Relaxed crystal structures

NiIn (Pm-3m), relaxed in r2SCAN+rVV10:
{"group": "Pm-3m", "cell": {"a": 3.101}, "sites": [["Ni", "1a", 0, 0, 0], ["In", "1b", 0.5, 0.5, 0.5]]}

Pt3In8 (Pm-3m), relaxed in r2SCAN+rVV10:
{"group": "Pm-3m", "cell": {"a": 6.302}, "sites": [["Pt", "3c", 0, 0.5, 0.5], ["In", "8g", 0.2427, 0.2427, 0.2427]]}

AcIn3 (Pm-3m), relaxed in r2SCAN+rVV10:
{"group": "Pm-3m", "cell": {"a": 4.875}, "sites": [["Ac", "1a", 0, 0, 0], ["In", "3c", 0, 0.5, 0.5]]}

Ac3In (Pm-3m), relaxed in r2SCAN+rVV10:
{"group": "Pm-3m", "cell": {"a": 5.316}, "sites": [["In", "1a", 0, 0, 0], ["Ac", "3c", 0, 0.5, 0.5]]}

AcIn (Pm-3m), relaxed in r2SCAN+rVV10:
{"group": "Pm-3m", "cell": {"a": 4.084}, "sites": [["Ac", "1a", 0, 0, 0], ["In", "1b", 0.5, 0.5, 0.5]]}

Ac2TlIn (Pm-3m), relaxed in r2SCAN+rVV10:
{"group": "Pm-3m", "cell": {"a": 8.182}, "sites": [["Ac", "8g", 0.2491, 0.2491, 0.2491], ["In", "1a", 0, 0, 0], ["In", "3d", 0.5, 0, 0], ["Tl", "1b", 0.5, 0.5, 0.5], ["Tl", "3c", 0, 0.5, 0.5]]}

Sr3La5In8 (Pm-3m), relaxed in r2SCAN+rVV10:
{"group": "Pm-3m", "cell": {"a": 7.931}, "sites": [["In", "8g", 0.2507, 0.2507, 0.2507], ["La", "1a", 0, 0, 0], ["Sr", "3d", 0.5, 0, 0], ["La", "1b", 0.5, 0.5, 0.5], ["La", "3c", 0, 0.5, 0.5]]}

PaIn3 (Pm-3m), relaxed in r2SCAN+rVV10:
{"group": "Pm-3m", "cell": {"a": 4.616}, "sites": [["Pa", "1a", 0, 0, 0], ["In", "3c", 0, 0.5, 0.5]]}

Ba2La3Ac3In8 (Pm-3m), relaxed in r2SCAN+rVV10:
{"group": "Pm-3m", "cell": {"a": 8.117}, "sites": [["In", "8g", 0.2533, 0.2533, 0.2533], ["Ba", "1a", 0, 0, 0], ["Ac", "3d", 0.5, 0, 0], ["Ba", "1b", 0.5, 0.5, 0.5], ["La", "3c", 0, 0.5, 0.5]]}
